Relaxed crystal structures

RbCuC2 (P42/mmc), relaxed in r2SCAN:
{"group": "P4_2/mmc", "cell": {"a": 4.892, "c": 8.331}, "sites": [["Rb", "2e", 0, 0, 0.25], ["Cu", "2b", 0.5, 0.5, 0], ["C", "4m", 0.1274, 0.5, 0]]}

Rb2CuAgC4 (I4/mmm), relaxed in r2SCAN:
{"group": "I4/mmm", "cell": {"a": 6.364, "c": 10.199}, "sites": [["Rb", "4d", 0, 0.5, 0.25], ["Cu", "2a", 0, 0, 0], ["Ag", "2b", 0, 0, 0.5], ["C", "4e", 0, 0, 0.1796], ["C", "4e", 0, 0, 0.3015]]}

Rb3CuC4 (R-3m), relaxed in r2SCAN:
{"group": "R-3m", "cell": {"a": 5.391, "c": 25.512}, "sites": [["Cu", "3a", 0, 0, 0], ["Rb", "3b", 0, 0, 0.5], ["Rb", "6c", 0, 0, 0.2486], ["C", "6c", 0, 0, 0.072], ["C", "6c", 0, 0, 0.1212]]}

RbBaCuC4 (I4mm), relaxed in r2SCAN:
{"group": "I4mm", "cell": {"a": 4.393, "c": 17.703}, "sites": [["Cu", "2a", 0, 0, 0], ["Ba", "2a", 0, 0, 0.3294], ["Rb", "2a", 0, 0, 0.6377], ["C", "2a", 0, 0, 0.1037], ["C", "2a", 0, 0, 0.1741], ["C", "2a", 0, 0, 0.8965], ["C", "2a", 0, 0, 0.8256]]}

Rb3CuC4 (I4/mmm), relaxed in r2SCAN:
{"group": "I4/mmm", "cell": {"a": 6.201, "c": 12.298}, "sites": [["Rb", "4d", 0, 0.5, 0.25], ["Cu", "2a", 0, 0, 0], ["Rb", "2b", 0, 0, 0.5], ["C", "4e", 0, 0, 0.1492], ["C", "4e", 0, 0, 0.2511]]}

RbMgCuC4 (I-4m2), relaxed in r2SCAN:
{"group": "I-4m2", "cell": {"a": 6.342, "c": 10.169}, "sites": [["Rb", "2c", 0, 0.5, 0.25], ["Cu", "2a", 0, 0, 0], ["Mg", "2b", 0, 0, 0.5], ["C", "4e", 0, 0, 0.1797], ["C", "4e", 0, 0, 0.3017]]}

Rb3CuC4 (P63/mmc), relaxed in r2SCAN:
{"group": "P6_3/mmc", "cell": {"a": 5.383, "c": 17.117}, "sites": [["Cu", "2c", "1/3", "2/3", 0.25], ["Rb", "2a", 0, 0, 0], ["Rb", "4f", "1/3", "2/3", 0.8799], ["C", "4f", "1/3", "2/3", 0.1425], ["C", "4f", "1/3", "2/3", 0.0692]]}

Rb3CuC4 (I-4m2), relaxed in r2SCAN:
{"group": "I-4m2", "cell": {"a": 4.481, "c": 21.123}, "sites": [["Cu", "2a", 0, 0, 0], ["Rb", "2c", 0, 0.5, 0.25], ["Rb", "4e", 0, 0, 0.4024], ["C", "4e", 0, 0, 0.0873], ["C", "4e", 0, 0, 0.1467]]}
